Relaxed point defects in Ta4AlC3 (P63/mmc)

Each is one defect in a periodic cell, named by the atoms that it adds and removes. Nearby atoms may have rearranged, and its site needn't be the most stable one. Unless it was free, the lattice is the bulk crystal's, which may come from another functional.

Mg in place of one Ta atom (Al14C42MgTa55), relaxed in r2SCAN:
112
Lattice="-7.813 -2.7065 0 6.2504 -5.413 0 0 0 24.1672" pbc="T T T"
C 3.128 -5.412 0.002
C -4.686 -2.705 0.002
C -1.561 -2.706 0.002
Mg -1.561 -6.314 1.262
Ta 1.552 -6.32 1.341
Ta -6.263 -3.594 1.331
Ta -3.112 -3.616 1.341
Ta -0.002 -3.627 1.331
Ta 3.146 -3.602 1.331
Ta -1.559 -0.887 1.341
C 0.008 -7.221 2.601
C -4.685 -4.509 2.611
C -1.559 -4.502 2.601
C 1.565 -4.51 2.612
C 4.682 -4.512 2.601
C -3.123 -1.803 2.616
C 0.001 -1.803 2.612
Ta -1.557 -8.101 3.811
Ta -3.11 -5.423 3.811
Ta -0.014 -5.418 3.811
Ta 3.091 -5.423 3.842
Ta -4.657 -2.731 3.842
Ta -1.552 -2.668 3.842
Ta 1.565 -2.705 3.812
Al -1.56 -6.314 6.046
Al 1.55 -6.32 6.045
Al -6.258 -3.609 6.042
Al -3.11 -3.617 6.045
Al 0.008 -3.615 6.042
Al 3.131 -3.599 6.042
Al -1.558 -0.884 6.045
Ta -1.56 -8.118 8.281
Ta -3.122 -5.412 8.281
Ta 0.002 -5.412 8.281
Ta 3.125 -5.411 8.278
Ta -4.685 -2.707 8.278
Ta -1.558 -2.704 8.278
Ta 1.565 -2.705 8.281
C 0.004 -7.217 9.476
C -4.685 -4.509 9.477
C -1.56 -4.508 9.476
C 1.565 -4.51 9.477
C 4.689 -4.51 9.476
C -3.123 -1.803 9.474
C 0.002 -1.802 9.477
Ta -1.56 -6.314 10.749
Ta 1.565 -6.313 10.748
Ta -6.248 -3.607 10.749
Ta -3.123 -3.607 10.748
Ta 0.002 -3.607 10.749
Ta 3.128 -3.607 10.749
Ta -1.56 -0.901 10.748
C -3.123 -5.412 12.084
C 0.002 -5.412 12.084
C 3.128 -5.412 12.084
C -7.811 -2.705 12.084
C -4.685 -2.705 12.084
C -1.56 -2.705 12.084
C 1.565 -2.705 12.084
Ta 0.003 -7.216 13.42
Ta -4.685 -4.51 13.42
Ta -1.56 -4.509 13.419
Ta 1.565 -4.509 13.42
Ta 4.69 -4.51 13.42
Ta -3.123 -1.803 13.42
Ta 0.003 -1.803 13.42
C -1.56 -6.314 14.692
C 1.565 -6.314 14.692
C -6.248 -3.607 14.693
C -3.123 -3.607 14.692
C 0.003 -3.607 14.693
C 3.128 -3.607 14.693
C -1.56 -0.901 14.692
Ta -3.123 -5.411 15.888
Ta 0.003 -5.412 15.888
Ta 3.127 -5.412 15.888
Ta -7.811 -2.705 15.888
Ta -4.685 -2.705 15.888
Ta -1.56 -2.705 15.888
Ta 1.565 -2.705 15.889
Al 0.001 -7.218 18.126
Al -4.684 -4.507 18.126
Al -1.558 -4.51 18.126
Al 1.566 -4.512 18.126
Al 4.69 -4.507 18.126
Al -3.123 -1.803 18.128
Al -0.001 -1.803 18.126
Ta -3.121 -5.408 20.361
Ta 0.004 -5.416 20.361
Ta 3.134 -5.41 20.36
Ta 6.248 -5.412 20.361
Ta -4.691 -2.7 20.36
Ta -1.563 -2.712 20.36
Ta 1.565 -2.705 20.35
C -1.561 -6.314 21.563
C 1.566 -6.313 21.564
C -6.259 -3.602 21.556
C -3.125 -3.607 21.564
C 0.003 -3.62 21.556
C 3.137 -3.601 21.556
C -1.56 -0.903 21.564
Ta -4.698 -4.503 22.828
Ta 1.577 -4.502 22.828
Ta -3.123 -1.803 22.834
Ta 0.002 -1.817 22.828
Ta -0.006 -7.21 22.857
Ta -1.562 -4.52 22.858
Ta 4.7 -4.506 22.857
C -3.153 -5.396 24.144
C 0.031 -5.394 24.144
C 0.003 -0.033 24.144
C 1.564 -2.705 24.157

Mg in place of one Al atom (Al13C42MgTa56), relaxed in r2SCAN:
112
Lattice="-7.813 -2.7065 0 6.2504 -5.413 0 0 0 24.1672" pbc="T T T"
Ta -1.563 -6.315 1.322
Ta 1.564 -6.315 1.319
Ta -6.245 -3.61 1.318
Ta -3.126 -3.607 1.319
Ta -0.001 -3.604 1.318
Ta 3.121 -3.612 1.318
Ta -1.564 -0.904 1.319
C 0.001 -7.217 2.588
C -4.689 -4.507 2.592
C -1.563 -4.51 2.588
C 1.567 -4.511 2.592
C 4.687 -4.511 2.588
C -3.125 -1.804 2.599
C -0.003 -1.808 2.592
Ta -3.144 -5.403 3.768
Ta 0.018 -5.402 3.768
Ta 3.137 -5.41 3.798
Ta -4.696 -2.698 3.798
Ta -1.566 -2.718 3.798
Ta 1.563 -2.707 3.79
Ta 0 -0.021 3.768
Mg -1.563 -6.315 6.042
Al 1.555 -6.291 6.042
Al -6.276 -3.607 6.042
Al -3.142 -3.627 6.042
Al 0.012 -3.631 6.042
Al 3.139 -3.587 6.042
Al -1.538 -0.908 6.042
Ta -3.144 -5.403 8.315
Ta 0.018 -5.402 8.315
Ta 3.137 -5.41 8.286
Ta -4.696 -2.698 8.286
Ta -1.566 -2.718 8.286
Ta 1.563 -2.707 8.293
Ta 0 -0.021 8.315
C 0.001 -7.217 9.495
C -4.689 -4.507 9.492
C -1.563 -4.51 9.495
C 1.567 -4.511 9.492
C 4.687 -4.511 9.495
C -3.125 -1.804 9.484
C -0.003 -1.808 9.492
Ta -1.563 -6.315 10.762
Ta 1.564 -6.315 10.764
Ta -6.245 -3.61 10.765
Ta -3.126 -3.607 10.764
Ta -0.001 -3.604 10.765
Ta 3.121 -3.612 10.765
Ta -1.564 -0.904 10.764
C -3.125 -5.412 12.099
C 0.001 -5.414 12.099
C 3.126 -5.413 12.099
C -4.688 -2.706 12.099
C -1.563 -2.707 12.099
C 1.563 -2.707 12.101
C -0.001 -0.001 12.099
Ta 0 -7.218 13.431
Ta -4.688 -4.511 13.431
Ta -1.562 -4.51 13.431
Ta 1.563 -4.51 13.431
Ta 4.687 -4.511 13.431
Ta -3.125 -1.804 13.431
Ta 0 -1.805 13.431
C -1.563 -6.315 14.701
C 1.563 -6.315 14.702
C -6.251 -3.609 14.702
C -3.126 -3.608 14.702
C 0 -3.609 14.702
C 3.125 -3.608 14.702
C -1.563 -0.903 14.702
Ta -3.125 -5.413 15.897
Ta 0 -5.413 15.897
Ta 3.125 -5.413 15.898
Ta -4.688 -2.706 15.898
Ta -1.563 -2.707 15.898
Ta 1.563 -2.707 15.897
Ta 0 0 15.897
Al -0.001 -7.218 18.125
Al -4.687 -4.511 18.125
Al -1.562 -4.511 18.125
Al 1.562 -4.512 18.125
Al 4.688 -4.51 18.125
Al -3.125 -1.804 18.125
Al 0 -1.804 18.125
Ta -3.125 -5.413 20.354
Ta 0 -5.413 20.354
Ta 3.125 -5.413 20.353
Ta -4.688 -2.706 20.353
Ta -1.563 -2.707 20.353
Ta 1.563 -2.707 20.354
Ta 0 0 20.354
C -1.563 -6.315 21.549
C 1.563 -6.315 21.549
C -6.251 -3.609 21.548
C -3.126 -3.608 21.549
C 0 -3.609 21.548
C 3.125 -3.608 21.548
C -1.563 -0.903 21.549
Ta 0 -7.218 22.82
Ta -4.688 -4.511 22.82
Ta -1.562 -4.51 22.82
Ta 1.563 -4.51 22.82
Ta 4.687 -4.511 22.82
Ta -3.125 -1.804 22.82
Ta 0 -1.805 22.82
C 1.563 -2.707 24.15
C -3.125 -5.412 24.152
C 0.001 -5.414 24.152
C 3.126 -5.413 24.152
C -4.688 -2.706 24.152
C -1.563 -2.707 24.152
C -0.001 -0.001 24.152

Mg in place of one C atom (Al14C41MgTa56), relaxed in r2SCAN:
112
Lattice="-7.813 -2.7065 0 6.2504 -5.413 0 0 0 24.1672" pbc="T T T"
C -1.559 -8.117 -0.001
C -3.122 -5.415 -0.001
C -0.001 -5.411 -0.001
C 3.13 -5.411 0.001
C -4.688 -2.703 0.001
C -1.562 -2.709 0.001
C 1.565 -2.705 0.006
Ta -1.561 -6.314 1.33
Ta 1.565 -6.314 1.333
Ta -6.249 -3.607 1.334
Ta -3.124 -3.608 1.333
Ta 0.001 -3.609 1.334
Ta 3.128 -3.608 1.334
Ta -1.56 -0.902 1.333
C 0.002 -7.215 2.603
C -4.686 -4.509 2.604
C -1.562 -4.511 2.603
C 1.565 -4.51 2.604
C 4.691 -4.511 2.603
C -3.123 -1.803 2.604
C 0.002 -1.804 2.604
Ta -3.123 -5.412 3.799
Ta 0.002 -5.412 3.799
Ta 3.127 -5.412 3.8
Ta -7.811 -2.706 3.799
Ta -4.686 -2.705 3.8
Ta -1.561 -2.706 3.8
Ta 1.565 -2.705 3.799
Al -1.56 -6.314 6.025
Al 1.567 -6.311 6.029
Al -6.251 -3.608 6.028
Al -3.127 -3.607 6.029
Al 0.004 -3.609 6.028
Al 3.128 -3.605 6.028
Al -1.559 -0.905 6.029
Ta -1.562 -8.115 8.246
Ta -3.119 -5.411 8.246
Ta 0.001 -5.415 8.246
Ta 3.127 -5.411 8.248
Ta -4.685 -2.706 8.248
Ta -1.559 -2.704 8.248
Ta 1.565 -2.705 8.251
C 0.007 -7.212 9.458
C -4.691 -4.505 9.452
C -1.565 -4.508 9.458
C 1.572 -4.507 9.452
C 4.691 -4.515 9.458
C -3.123 -1.803 9.457
C 0.001 -1.81 9.452
Ta -1.56 -6.314 10.738
Ta 1.563 -6.301 10.743
Ta -6.267 -3.603 10.737
Ta -3.132 -3.615 10.743
Ta 0.009 -3.626 10.737
Ta 3.141 -3.592 10.737
Ta -1.549 -0.905 10.743
C -3.133 -5.411 12.052
C 0.009 -5.403 12.052
C 3.127 -5.414 12.06
C -4.683 -2.704 12.061
C -1.562 -2.704 12.061
C 1.565 -2.705 12.055
C 0.007 -0.008 12.052
Ta 0.042 -7.233 13.326
Ta -1.564 -4.467 13.326
Ta 4.655 -4.535 13.325
Ta -4.68 -4.515 13.408
Ta 1.558 -4.51 13.408
Ta -3.122 -1.803 13.43
Ta 0.005 -1.796 13.408
C 1.594 -6.28 14.69
C -6.263 -3.597 14.664
C -3.166 -3.599 14.69
C 0.002 -3.625 14.664
C 3.144 -3.599 14.665
C -1.546 -0.942 14.69
Mg -1.561 -6.315 15.175
Ta 3.216 -5.395 15.872
Ta -1.59 -2.79 15.873
Ta 1.565 -2.705 15.853
Ta -4.744 -2.637 15.872
Ta -3.465 -5.22 16.11
Ta 0.338 -5.211 16.109
Ta 0.009 -0.391 16.11
Al 0.01 -7.174 18.124
Al -1.6 -4.524 18.124
Al 4.723 -4.537 18.125
Al -3.123 -1.803 18.119
Al 1.851 -4.371 18.172
Al -4.951 -4.331 18.173
Al -0.02 -2.122 18.173
Ta -3.141 -5.408 20.331
Ta 0.014 -5.399 20.332
Ta 0.007 -0.016 20.331
Ta 3.143 -5.418 20.389
Ta -4.688 -2.689 20.389
Ta -1.574 -2.716 20.389
Ta 1.565 -2.706 20.415
C -1.561 -6.314 21.527
C 1.557 -6.301 21.567
C -6.252 -3.598 21.572
C -3.131 -3.621 21.566
C -0.004 -3.616 21.572
C 3.137 -3.609 21.572
C -1.545 -0.901 21.566
Ta 0 -7.213 22.825
Ta -4.681 -4.51 22.839
Ta -1.562 -4.513 22.825
Ta 1.562 -4.514 22.839
Ta 4.693 -4.51 22.825
Ta -3.123 -1.803 22.837
Ta 0 -1.799 22.839
